Relaxed structures: P63/mmc Nb2GaC(0001) on R-3c AlF3(0001)

9 cells of Nb2GaC(0001) on 4 of AlF3(0001), with [2-1-10] along [1-210]; the film is strained by +2.3% and +2.3% in the plane and −2.2% along its normal. The learned potential PET-MAD placed the film on the substrate, for up to three pairs of terminations. DFT then relaxed up to 6 Å on each side of the interface, with the rest of the substrate held and the rest of the film rigid, and the same atoms of each slab alone.

The interface (36 Al, 18 C, 108 F, 18 Ga and 36 Nb atoms), relaxed in r2SCAN+rVV10:
216
Lattice="-9.5902 0 0 4.7951 -8.3054 0 0 0 46.08" pbc="T T F"
F -2.363 -6.904 6.988
F -4.76 -2.751 6.988
F 2.723 -6.011 7.197
F 0.325 -1.858 7.197
F 1.335 -8.228 7.586
F -1.063 -4.075 7.586
Al 2.224 -7.052 8.373
Al -0.174 -2.899 8.373
Al -2.379 -6.89 8.598
Al -4.777 -2.737 8.598
F -3.902 -6.656 9.401
F -4.333 -4.217 9.389
F -6.3 -2.504 9.401
F -6.731 -0.065 9.389
F 2.954 -8.279 9.514
F 0.884 -6.622 9.484
F -1.46 -5.789 9.547
F 0.557 -4.127 9.514
F -1.514 -2.469 9.484
F -3.857 -1.637 9.547
F 3.282 -5.855 9.573
F 0.885 -1.702 9.573
Al -4.873 -5.567 10.527
Al -7.271 -1.414 10.527
Al 0.04 -5.494 10.552
Al -2.357 -1.341 10.552
F -3.378 -5.261 11.538
F -5.776 -1.108 11.538
F -5.273 -6.929 11.605
F -0.502 -6.91 11.568
F 1.463 -5.271 11.605
F -5.736 -4.387 11.573
F -0.949 -4.408 11.591
F -7.67 -2.777 11.605
F -2.899 -2.757 11.568
F -0.934 -1.119 11.605
F -3.347 -0.256 11.591
F -8.133 -0.234 11.573
Al -0.01 -8.302 12.616
Al -7.184 -4.154 12.639
Al -2.408 -4.149 12.616
Al -9.582 -0.001 12.639
F -1.441 -8.033 13.67
F 3.354 -8.033 13.67
F -3.839 -7.194 13.67
F 0.956 -7.194 13.67
F -1.913 -5.537 13.67
F 2.882 -5.537 13.67
F -3.839 -3.88 13.67
F 0.956 -3.88 13.67
F -6.236 -3.041 13.67
F -1.441 -3.041 13.67
F -4.311 -1.384 13.67
F 0.484 -1.384 13.67
Al -2.398 -6.921 14.71
Al 2.398 -6.921 14.71
Al -4.795 -2.768 14.71
Al 0 -2.768 14.71
F -0.957 -6.649 15.75
F 3.839 -6.649 15.75
F -3.354 -5.809 15.75
F 1.441 -5.809 15.75
F -5.28 -4.153 15.75
F -0.485 -4.153 15.75
F -3.354 -2.496 15.75
F 1.441 -2.496 15.75
F -5.752 -1.657 15.75
F -0.957 -1.657 15.75
F -7.677 0 15.75
F -2.882 0 15.75
Al -4.795 -5.537 16.79
Al 0 -5.537 16.79
Al -7.193 -1.384 16.79
Al -2.398 -1.384 16.79
F -4.311 -6.921 17.83
F 0.484 -6.921 17.83
F -6.236 -5.264 17.83
F -1.441 -5.264 17.83
F -3.839 -4.425 17.83
F 0.957 -4.425 17.83
F -6.708 -2.768 17.83
F -1.913 -2.768 17.83
F -8.634 -1.112 17.83
F -3.839 -1.112 17.83
F -6.236 -0.273 17.83
F -1.441 -0.273 17.83
Al -2.398 -4.153 18.87
Al 2.398 -4.153 18.87
Al -4.795 0 18.87
Al 0 0 18.87
F -3.354 -8.033 19.91
F 1.441 -8.033 19.91
F -0.957 -7.194 19.91
F 3.839 -7.194 19.91
F -2.882 -5.537 19.91
F 1.913 -5.537 19.91
F -5.752 -3.88 19.91
F -0.957 -3.88 19.91
F -3.354 -3.041 19.91
F 1.441 -3.041 19.91
F -5.28 -1.384 19.91
F -0.485 -1.384 19.91
Al 2.411 -6.935 20.936
Al 0.02 -2.774 20.934
Al -2.424 -6.905 20.968
Al -4.808 -2.763 20.973
F 0.59 -4.178 21.93
F -1.431 -2.538 21.935
F -3.811 -1.625 21.949
F -1.829 -0.028 21.935
F -1.986 -8.271 22.037
F 0.98 -6.688 21.991
F -1.404 -5.796 21.952
F 3.301 -5.829 22.037
F -6.242 -2.43 22.028
F 0.928 -1.649 22.009
F -3.86 -6.6 22.052
F -4.403 -4.142 22.063
Al 0.069 -5.525 22.974
Al -2.328 -1.399 22.971
Al -4.915 -5.537 23.138
Al -7.256 -1.355 23.086
F -0.945 -4.317 23.82
F -2.951 -2.799 23.915
F -3.284 -0.185 23.916
F -0.533 -6.895 24.009
F -7.664 -2.742 24.125
F -0.908 -1.24 24.066
F -5.796 -1.019 24.098
F -5.288 -6.954 24.226
F -3.459 -5.255 24.172
F 1.395 -5.3 24.177
F -5.864 -4.465 24.212
F -8.19 -0.288 24.209
Al 0.122 -8.255 24.923
Al -2.296 -4.178 24.87
Al -0.088 -0.074 25.313
Al 2.17 -4.053 25.356
F -1.718 -5.458 25.921
F 0.386 -3.734 25.869
F -4.289 -1.25 26.007
F -1.803 -0.125 25.957
F -2.22 -3.029 26.143
F 0.467 -7.149 26.291
Nb -4.631 -6.096 28.026
Nb -1.505 -6.047 27.993
Nb 1.863 -6.034 28.017
Nb -6.243 -3.344 28.01
Nb 0.247 -3.269 27.955
Nb -4.64 -0.603 28.041
Nb -7.848 -0.508 27.962
Nb -1.371 -0.465 28.025
Nb -3.032 -3.309 28.089
C 0.167 -5.153 29.043
C -1.412 -7.891 29.105
C 1.751 -7.91 29.095
C -7.83 -2.38 29.13
C -1.375 -2.352 29.1
C -4.618 -7.923 29.191
C -6.207 -5.139 29.187
C -3.038 -5.135 29.162
C -4.624 -2.405 29.165
Nb -3.007 -6.994 30.341
Nb 0.171 -6.981 30.31
Nb -1.4 -4.217 30.325
Nb 1.748 -4.23 30.344
Nb -6.225 -1.448 30.327
Nb -3.014 -1.441 30.345
Nb 3.351 -6.996 30.351
Nb -4.634 -4.22 30.362
Nb 0.187 -1.463 30.352
Ga -4.619 -6.061 32.478
Ga -1.423 -6.061 32.478
Ga 1.774 -6.061 32.478
Ga -6.218 -3.292 32.478
Ga -3.021 -3.292 32.478
Ga 0.176 -3.292 32.478
Ga -7.816 -0.524 32.478
Ga -4.619 -0.524 32.478
Ga -1.423 -0.524 32.478
Nb -3.02 -6.983 34.6
Nb 0.177 -6.983 34.6
Nb 3.373 -6.983 34.6
Nb -4.619 -4.215 34.6
Nb -1.422 -4.215 34.6
Nb 1.775 -4.215 34.6
Nb -6.217 -1.446 34.6
Nb -3.02 -1.446 34.6
Nb 0.177 -1.446 34.6
C -4.619 -7.907 35.79
C -1.423 -7.907 35.79
C 1.774 -7.907 35.79
C -6.218 -5.138 35.79
C -3.021 -5.138 35.79
C 0.176 -5.138 35.79
C -7.816 -2.37 35.79
C -4.62 -2.37 35.79
C -1.423 -2.37 35.79
Nb -4.617 -6.06 36.984
Nb -1.42 -6.06 36.984
Nb 1.777 -6.06 36.984
Nb -6.215 -3.292 36.984
Nb -3.018 -3.292 36.984
Nb 0.178 -3.292 36.984
Nb -7.814 -0.523 36.984
Nb -4.617 -0.523 36.984
Nb -1.42 -0.523 36.984
Ga -3.018 -6.982 39.057
Ga 0.179 -6.982 39.057
Ga 3.375 -6.982 39.057
Ga -4.616 -4.214 39.057
Ga -1.42 -4.214 39.057
Ga 1.777 -4.214 39.057
Ga -6.215 -1.446 39.057
Ga -3.018 -1.446 39.057
Ga 0.179 -1.446 39.057

The strained slab of P63/mmc Nb2GaC(0001) alone (18 C, 18 Ga and 36 Nb atoms), relaxed in r2SCAN+rVV10:
72
Lattice="-9.5902 0 0 4.7951 -8.3054 0 0 0 25.6" pbc="T T F"
Nb -4.569 -6.024 7.273
Nb -1.372 -6.024 7.273
Nb 1.825 -6.024 7.273
Nb -6.167 -3.256 7.273
Nb -2.971 -3.256 7.273
Nb 0.226 -3.256 7.273
Nb -7.766 -0.487 7.273
Nb -4.569 -0.487 7.273
Nb -1.372 -0.487 7.273
C -4.564 -7.872 8.373
C -1.368 -7.872 8.373
C 1.829 -7.872 8.373
C -6.163 -5.104 8.373
C -2.966 -5.104 8.373
C 0.231 -5.104 8.373
C -7.761 -2.336 8.373
C -4.564 -2.336 8.373
C -1.368 -2.336 8.373
Nb -2.962 -6.952 9.59
Nb 0.235 -6.952 9.59
Nb 3.432 -6.952 9.59
Nb -4.56 -4.184 9.59
Nb -1.363 -4.184 9.59
Nb 1.834 -4.184 9.59
Nb -6.158 -1.415 9.59
Nb -2.962 -1.415 9.59
Nb 0.235 -1.415 9.59
Ga -4.563 -6.028 11.73
Ga -1.366 -6.028 11.73
Ga 1.83 -6.028 11.73
Ga -6.162 -3.259 11.73
Ga -2.965 -3.259 11.73
Ga 0.232 -3.259 11.73
Ga -7.76 -0.491 11.73
Ga -4.563 -0.491 11.73
Ga -1.366 -0.491 11.73
Nb -2.964 -6.95 13.852
Nb 0.233 -6.95 13.852
Nb 3.43 -6.95 13.852
Nb -4.562 -4.182 13.852
Nb -1.365 -4.182 13.852
Nb 1.831 -4.182 13.852
Nb -6.161 -1.413 13.852
Nb -2.964 -1.413 13.852
Nb 0.233 -1.413 13.852
C -4.563 -7.873 15.041
C -1.367 -7.873 15.041
C 1.83 -7.873 15.041
C -6.162 -5.105 15.041
C -2.965 -5.105 15.041
C 0.232 -5.105 15.041
C -7.76 -2.337 15.041
C -4.563 -2.337 15.041
C -1.367 -2.337 15.041
Nb -4.561 -6.027 16.236
Nb -1.364 -6.027 16.236
Nb 1.833 -6.027 16.236
Nb -6.159 -3.259 16.236
Nb -2.962 -3.259 16.236
Nb 0.235 -3.259 16.236
Nb -7.757 -0.49 16.236
Nb -4.561 -0.49 16.236
Nb -1.364 -0.49 16.236
Ga -2.962 -6.949 18.309
Ga 0.235 -6.949 18.309
Ga 3.432 -6.949 18.309
Ga -4.56 -4.181 18.309
Ga -1.364 -4.181 18.309
Ga 1.833 -4.181 18.309
Ga -6.159 -1.413 18.309
Ga -2.962 -1.413 18.309
Ga 0.235 -1.413 18.309

The interface (36 Al, 18 C, 108 F, 18 Ga and 36 Nb atoms), relaxed in r2SCAN+rVV10:
216
Lattice="-9.5902 0 0 4.7951 -8.3054 0 0 0 46.08" pbc="T T F"
F 2.425 -6.735 6.546
F 0.027 -2.582 6.546
Al 2.452 -6.866 8.171
Al 0.054 -2.714 8.171
F -4.001 -6.348 8.823
F -6.399 -2.195 8.823
F 3.098 -8.258 8.931
F 0.938 -6.662 8.939
F -1.356 -5.573 8.894
F 0.7 -4.105 8.931
F -1.46 -2.51 8.939
F -3.754 -1.42 8.894
F -6.295 -5.58 8.973
F -8.692 -1.428 8.973
Al -0.079 -5.516 9.97
Al -2.476 -1.363 9.97
Al -4.809 -5.612 10.073
Al -7.207 -1.459 10.073
F -0.512 -6.894 11.044
F 1.435 -5.284 11.018
F -3.366 -5.192 11.006
F -5.726 -4.38 11.003
F -2.909 -2.741 11.044
F -0.963 -1.131 11.018
F -5.763 -1.04 11.006
F -8.123 -0.228 11.003
F -5.352 -6.941 11.081
F -0.906 -4.34 11.085
F -7.749 -2.789 11.081
F -3.304 -0.188 11.085
Al 0.009 -8.269 12.076
Al 2.387 -4.186 12.085
Al -2.388 -4.117 12.076
Al -0.01 -0.033 12.085
F 3.354 -8.067 13.148
F -1.442 -8.03 13.128
F -3.843 -7.209 13.112
F 0.946 -7.163 13.145
F 2.913 -5.56 13.102
F -1.931 -5.532 13.109
F -3.839 -3.878 13.128
F 0.956 -3.914 13.148
F -6.241 -3.057 13.112
F -1.452 -3.01 13.145
F -4.329 -1.379 13.109
F 0.515 -1.407 13.102
Al -2.398 -6.921 14.171
Al 2.398 -6.921 14.171
Al -4.795 -2.768 14.171
Al 0 -2.768 14.171
F -0.957 -6.649 15.211
F 3.839 -6.649 15.211
F -3.354 -5.809 15.211
F 1.441 -5.809 15.211
F -5.28 -4.153 15.211
F -0.485 -4.153 15.211
F -3.354 -2.496 15.211
F 1.441 -2.496 15.211
F -5.752 -1.657 15.211
F -0.957 -1.657 15.211
F -7.677 0 15.211
F -2.882 0 15.211
Al -4.795 -5.537 16.251
Al 0 -5.537 16.251
Al -7.193 -1.384 16.251
Al -2.398 -1.384 16.251
F -4.311 -6.921 17.291
F 0.484 -6.921 17.291
F -6.236 -5.264 17.291
F -1.441 -5.264 17.291
F -3.839 -4.425 17.291
F 0.957 -4.425 17.291
F -6.708 -2.768 17.291
F -1.913 -2.768 17.291
F -8.634 -1.112 17.291
F -3.839 -1.112 17.291
F -6.236 -0.273 17.291
F -1.441 -0.273 17.291
Al -2.398 -4.153 18.331
Al 2.398 -4.153 18.331
Al -4.795 0 18.331
Al 0 0 18.331
F -3.354 -8.033 19.371
F 1.441 -8.033 19.371
F -0.957 -7.194 19.371
F 3.839 -7.194 19.371
F -2.882 -5.537 19.371
F 1.913 -5.537 19.371
F -5.752 -3.88 19.371
F -0.957 -3.88 19.371
F -3.354 -3.041 19.371
F 1.441 -3.041 19.371
F -5.28 -1.384 19.371
F -0.485 -1.384 19.371
Al -2.398 -6.921 20.411
Al 2.398 -6.921 20.411
Al -4.795 -2.768 20.411
Al 0 -2.768 20.411
F 2.874 -8.303 21.45
F -3.842 -6.634 21.427
F -6.251 -5.772 21.431
F -1.473 -2.522 21.424
F -3.836 -1.637 21.448
F -6.691 -0.018 21.431
F 0.927 -6.668 21.455
F -1.447 -5.82 21.473
F -4.293 -4.151 21.452
F 0.426 -4.152 21.477
F -6.225 -2.511 21.461
F 0.973 -1.685 21.477
Al -4.808 -5.536 22.489
Al -0.016 -5.548 22.521
Al -7.163 -1.39 22.506
Al -2.37 -1.39 22.474
F -5.3 -6.961 23.444
F 1.473 -5.261 23.437
F -5.687 -4.358 23.536
F -2.983 -2.755 23.507
F -0.882 -1.169 23.452
F -5.695 -1.118 23.533
F -8.062 -0.209 23.516
F -0.548 -6.939 23.616
F -3.365 -5.306 23.555
F -7.553 -2.751 23.608
F -3.34 -0.349 23.597
F -1.044 -4.545 23.653
Al -4.734 -8.274 24.539
Al -7.131 -4.209 24.619
Al -2.534 -4.078 24.553
Al -4.776 -0.007 24.569
F 2.994 -5.786 25.28
F 0.825 -4.044 25.377
F -1.527 -0.016 25.428
F 0.964 -7.174 25.55
F -1.449 -3.003 25.492
F 0.661 -1.416 25.47
F -4.095 -7.181 25.696
F -3.624 -4.245 25.833
F -5.364 -0.736 25.996
F -6.479 -3.467 26.076
Al 2.563 -7.033 26.431
Al 0.092 -2.786 26.402
F -1.747 -5.081 27.286
F -3.502 -2.081 27.305
Nb -6.789 -4.008 28.457
Nb -3.565 -4.012 28.519
Nb -5.145 -1.091 28.475
Nb -5.135 -6.762 28.615
Nb -1.93 -6.783 28.631
Nb -8.379 -1.206 28.635
Nb -1.929 -1.171 28.626
Nb 1.255 -6.704 28.734
Nb -0.308 -3.996 28.727
C -5.163 -3.023 29.577
C -3.531 -5.824 29.724
C -1.984 -3.067 29.696
C -3.579 -0.308 29.743
C -0.412 -5.864 29.818
C 2.889 -5.793 29.761
C 1.303 -3.032 29.761
C -6.761 -0.306 29.766
C -0.336 -0.27 29.785
Nb -3.541 -7.656 30.948
Nb -5.131 -4.862 30.889
Nb -1.992 -4.89 30.944
Nb -3.576 -2.153 30.883
Nb -6.695 -2.15 30.881
Nb -0.375 -7.702 30.956
Nb 2.845 -7.676 30.957
Nb 1.255 -4.88 30.957
Nb -0.368 -2.125 30.955
Ga -5.155 -6.744 33.069
Ga -1.958 -6.744 33.069
Ga 1.238 -6.744 33.069
Ga -6.754 -3.975 33.069
Ga -3.557 -3.975 33.069
Ga -0.36 -3.975 33.069
Ga -8.352 -1.207 33.069
Ga -5.155 -1.207 33.069
Ga -1.958 -1.207 33.069
Nb -3.556 -7.666 35.191
Nb -0.359 -7.666 35.191
Nb 2.837 -7.666 35.191
Nb -5.155 -4.898 35.191
Nb -1.958 -4.898 35.191
Nb 1.239 -4.898 35.191
Nb -6.753 -2.129 35.191
Nb -3.556 -2.129 35.191
Nb -0.359 -2.129 35.191
C -3.557 -5.821 36.381
C -0.36 -5.821 36.381
C 2.836 -5.821 36.381
C -5.155 -3.053 36.381
C -1.959 -3.053 36.381
C 1.238 -3.053 36.381
C -6.754 -0.284 36.381
C -3.557 -0.284 36.381
C -0.36 -0.284 36.381
Nb -5.153 -6.744 37.575
Nb -1.956 -6.744 37.575
Nb 1.241 -6.744 37.575
Nb -6.751 -3.975 37.575
Nb -3.554 -3.975 37.575
Nb -0.358 -3.975 37.575
Nb -8.35 -1.207 37.575
Nb -5.153 -1.207 37.575
Nb -1.956 -1.207 37.575
Ga -3.554 -7.665 39.648
Ga -0.357 -7.665 39.648
Ga 2.84 -7.665 39.648
Ga -5.152 -4.897 39.648
Ga -1.956 -4.897 39.648
Ga 1.241 -4.897 39.648
Ga -6.751 -2.129 39.648
Ga -3.554 -2.129 39.648
Ga -0.357 -2.129 39.648

The interface (36 Al, 18 C, 108 F, 18 Ga and 36 Nb atoms), relaxed in r2SCAN+rVV10:
216
Lattice="-9.5902 0 0 4.7951 -8.3054 0 0 0 44.8" pbc="T T F"
F -2.363 -6.904 6.52
F -4.76 -2.751 6.52
F 2.723 -6.011 6.729
F 0.325 -1.858 6.729
F 1.335 -8.228 7.117
F -1.063 -4.075 7.117
Al 2.224 -7.052 7.905
Al -0.174 -2.899 7.905
Al -2.379 -6.89 8.13
Al -4.777 -2.737 8.13
F -3.902 -6.656 8.933
F -4.333 -4.217 8.921
F -6.3 -2.504 8.933
F -6.731 -0.065 8.921
F 2.954 -8.279 9.046
F 0.884 -6.622 9.016
F 0.557 -4.127 9.046
F -1.514 -2.469 9.016
F 3.282 -5.855 9.105
F -1.46 -5.789 9.079
F 0.885 -1.702 9.105
F -3.857 -1.637 9.079
Al -4.873 -5.567 10.059
Al 0.04 -5.494 10.084
Al -7.271 -1.414 10.059
Al -2.357 -1.341 10.084
F -5.273 -6.929 11.137
F -0.502 -6.91 11.1
F -3.378 -5.261 11.07
F 1.463 -5.271 11.137
F -5.736 -4.387 11.105
F -0.949 -4.408 11.123
F -7.67 -2.777 11.137
F -2.899 -2.757 11.1
F -5.776 -1.108 11.07
F -0.934 -1.119 11.137
F -3.347 -0.256 11.123
F -8.133 -0.234 11.105
Al -0.01 -8.302 12.148
Al -2.408 -4.149 12.148
Al -7.184 -4.154 12.171
Al -9.582 -0.001 12.171
F -1.441 -8.033 13.202
F 3.354 -8.033 13.202
F -3.839 -7.194 13.202
F 0.956 -7.194 13.202
F -1.913 -5.537 13.202
F 2.882 -5.537 13.202
F -3.839 -3.88 13.202
F 0.956 -3.88 13.202
F -6.236 -3.041 13.202
F -1.441 -3.041 13.202
F -4.311 -1.384 13.202
F 0.484 -1.384 13.202
Al -2.398 -6.921 14.242
Al 2.398 -6.921 14.242
Al -4.795 -2.768 14.242
Al 0 -2.768 14.242
F -0.957 -6.649 15.282
F 3.839 -6.649 15.282
F -3.354 -5.809 15.282
F 1.441 -5.809 15.282
F -5.28 -4.153 15.282
F -0.485 -4.153 15.282
F -3.354 -2.496 15.282
F 1.441 -2.496 15.282
F -5.752 -1.657 15.282
F -0.957 -1.657 15.282
F -7.677 0 15.282
F -2.882 0 15.282
Al -4.795 -5.537 16.322
Al 0 -5.537 16.322
Al -7.193 -1.384 16.322
Al -2.398 -1.384 16.322
F -4.311 -6.921 17.362
F 0.484 -6.921 17.362
F -6.236 -5.264 17.362
F -1.441 -5.264 17.362
F -3.839 -4.425 17.362
F 0.957 -4.425 17.362
F -6.708 -2.768 17.362
F -1.913 -2.768 17.362
F -8.634 -1.112 17.362
F -3.839 -1.112 17.362
F -6.236 -0.273 17.362
F -1.441 -0.273 17.362
Al -2.398 -4.153 18.401
Al 2.398 -4.153 18.401
Al -4.795 0 18.401
Al 0 0 18.401
F -3.354 -8.033 19.441
F 1.441 -8.033 19.441
F -0.957 -7.194 19.441
F 3.839 -7.194 19.441
F -2.882 -5.537 19.441
F 1.913 -5.537 19.441
F -5.752 -3.88 19.441
F -0.957 -3.88 19.441
F -3.354 -3.041 19.441
F 1.441 -3.041 19.441
F -5.28 -1.384 19.441
F -0.485 -1.384 19.441
Al -2.405 -6.906 20.486
Al 2.405 -6.936 20.494
Al -4.799 -2.78 20.498
Al 0.007 -2.767 20.464
F -1.926 -8.292 21.507
F 0.953 -6.656 21.514
F -1.427 -5.764 21.461
F 0.535 -4.132 21.495
F -1.454 -2.58 21.491
F -6.254 -2.49 21.535
F -3.824 -1.689 21.544
F 0.942 -1.651 21.534
F -1.868 -0.064 21.469
F -3.817 -6.642 21.6
F 3.37 -5.887 21.602
F -4.357 -4.162 21.572
Al -0.003 -5.477 22.524
Al -2.325 -1.449 22.535
Al -7.211 -1.356 22.561
Al -4.8 -5.554 22.665
F -0.577 -6.898 23.484
F 1.491 -5.281 23.519
F -1.002 -4.399 23.515
F -0.821 -1.2 23.503
F -5.728 -1.02 23.523
F -3.222 -0.205 23.491
F -8.118 -0.238 23.643
F -3.4 -5.188 23.697
F -5.803 -4.466 23.703
F -7.67 -2.702 23.697
F -2.864 -2.707 23.689
F -5.239 -6.947 23.81
Al 0.144 -8.194 24.383
Al 2.307 -4.126 24.709
Al -0.018 -0.149 24.737
Al -2.358 -4.128 24.767
F 0.804 -7.023 25.505
F -1.814 -5.724 25.525
F 0.781 -4.359 25.589
F -1.192 -3.039 25.607
F -4.696 -1.099 25.608
F -1.658 -0.268 25.572
Ga -6.444 -3.708 27.082
Ga -3.642 -3.726 27.095
Ga -8.488 -0.634 27.078
Ga -0.146 -3.59 27.246
Ga 1.16 -6.501 27.408
Ga -5.047 -6.401 27.351
Ga -1.987 -6.317 27.373
Ga -1.993 -0.763 27.434
Ga -5.207 -0.996 27.469
Nb 1.265 -2.66 29.334
Nb 1.22 -8.258 29.423
Nb -1.981 -8.236 29.352
Nb -3.55 -5.464 29.449
Nb 2.851 -5.48 29.38
Nb -0.355 -5.441 29.362
Nb -5.153 -2.768 29.382
Nb -1.978 -2.723 29.398
Nb 4.453 -8.223 29.458
C -3.545 -7.315 30.613
C -0.369 -7.31 30.571
C 2.832 -7.314 30.6
C -5.163 -4.572 30.617
C -1.941 -4.549 30.599
C 1.246 -4.528 30.551
C -6.737 -1.778 30.564
C -3.551 -1.799 30.584
C -0.357 -1.798 30.556
Nb -5.162 -6.398 31.811
Nb -1.941 -6.399 31.784
Nb 1.238 -6.388 31.784
Nb -6.757 -3.627 31.777
Nb -3.552 -3.625 31.803
Nb -0.342 -3.616 31.766
Nb -8.342 -0.869 31.779
Nb -5.16 -0.872 31.77
Nb -1.958 -0.865 31.79
Ga -1.95 -8.247 33.894
Ga 1.247 -8.247 33.894
Ga 4.444 -8.247 33.894
Ga -3.548 -5.479 33.894
Ga -0.352 -5.479 33.894
Ga 2.845 -5.479 33.894
Ga -5.147 -2.71 33.894
Ga -1.95 -2.71 33.894
Ga 1.247 -2.71 33.894
Nb -5.149 -6.401 36.029
Nb -1.952 -6.401 36.029
Nb 1.244 -6.401 36.029
Nb -6.747 -3.632 36.029
Nb -3.551 -3.632 36.029
Nb -0.354 -3.632 36.029
Nb -8.346 -0.864 36.029
Nb -5.149 -0.864 36.029
Nb -1.952 -0.864 36.029
C -3.55 -7.325 37.185
C -0.354 -7.325 37.185
C 2.843 -7.325 37.185
C -5.149 -4.557 37.185
C -1.952 -4.557 37.185
C 1.245 -4.557 37.185
C -6.747 -1.788 37.185
C -3.55 -1.788 37.185
C -0.354 -1.788 37.185
Nb -1.951 -8.25 38.33
Nb 1.245 -8.25 38.33
Nb 4.442 -8.25 38.33
Nb -3.55 -5.481 38.33
Nb -0.353 -5.481 38.33
Nb 2.844 -5.481 38.33
Nb -5.148 -2.713 38.33
Nb -1.952 -2.713 38.33
Nb 1.245 -2.713 38.33

The strained slab of P63/mmc Nb2GaC(0001) alone (18 C, 18 Ga and 36 Nb atoms), relaxed in r2SCAN+rVV10:
72
Lattice="-9.5902 0 0 4.7951 -8.3054 0 0 0 25.6" pbc="T T F"
Ga -5.119 -6.442 7.262
Ga -1.922 -6.442 7.262
Ga 1.275 -6.442 7.262
Ga -6.717 -3.674 7.262
Ga -3.52 -3.674 7.262
Ga -0.324 -3.674 7.262
Ga -8.315 -0.905 7.262
Ga -5.119 -0.905 7.262
Ga -1.922 -0.905 7.262
Nb -1.927 -8.285 9.389
Nb 1.27 -8.285 9.389
Nb 4.466 -8.285 9.389
Nb -3.526 -5.517 9.389
Nb -0.329 -5.517 9.389
Nb 2.868 -5.517 9.389
Nb -5.124 -2.748 9.389
Nb -1.927 -2.748 9.389
Nb 1.27 -2.748 9.389
C -3.527 -7.362 10.582
C -0.33 -7.362 10.582
C 2.867 -7.362 10.582
C -5.125 -4.593 10.582
C -1.929 -4.593 10.582
C 1.268 -4.593 10.582
C -6.724 -1.825 10.582
C -3.527 -1.825 10.582
C -0.33 -1.825 10.582
Nb -5.127 -6.438 11.768
Nb -1.93 -6.438 11.768
Nb 1.267 -6.438 11.768
Nb -6.725 -3.67 11.768
Nb -3.528 -3.67 11.768
Nb -0.332 -3.67 11.768
Nb -8.324 -0.901 11.768
Nb -5.127 -0.901 11.768
Nb -1.93 -0.901 11.768
Ga -1.923 -8.288 13.873
Ga 1.274 -8.288 13.873
Ga 4.47 -8.288 13.873
Ga -3.522 -5.519 13.873
Ga -0.325 -5.519 13.873
Ga 2.872 -5.519 13.873
Ga -5.12 -2.751 13.873
Ga -1.923 -2.751 13.873
Ga 1.274 -2.751 13.873
Nb -5.122 -6.441 16.008
Nb -1.925 -6.441 16.008
Nb 1.271 -6.441 16.008
Nb -6.721 -3.673 16.008
Nb -3.524 -3.673 16.008
Nb -0.327 -3.673 16.008
Nb -8.319 -0.904 16.008
Nb -5.122 -0.904 16.008
Nb -1.925 -0.904 16.008
C -3.524 -7.366 17.164
C -0.327 -7.366 17.164
C 2.87 -7.366 17.164
C -5.122 -4.597 17.164
C -1.925 -4.597 17.164
C 1.271 -4.597 17.164
C -6.72 -1.829 17.164
C -3.524 -1.829 17.164
C -0.327 -1.829 17.164
Nb -1.925 -8.291 18.309
Nb 1.272 -8.291 18.309
Nb 4.469 -8.291 18.309
Nb -3.523 -5.522 18.309
Nb -0.326 -5.522 18.309
Nb 2.87 -5.522 18.309
Nb -5.122 -2.754 18.309
Nb -1.925 -2.754 18.309
Nb 1.272 -2.754 18.309
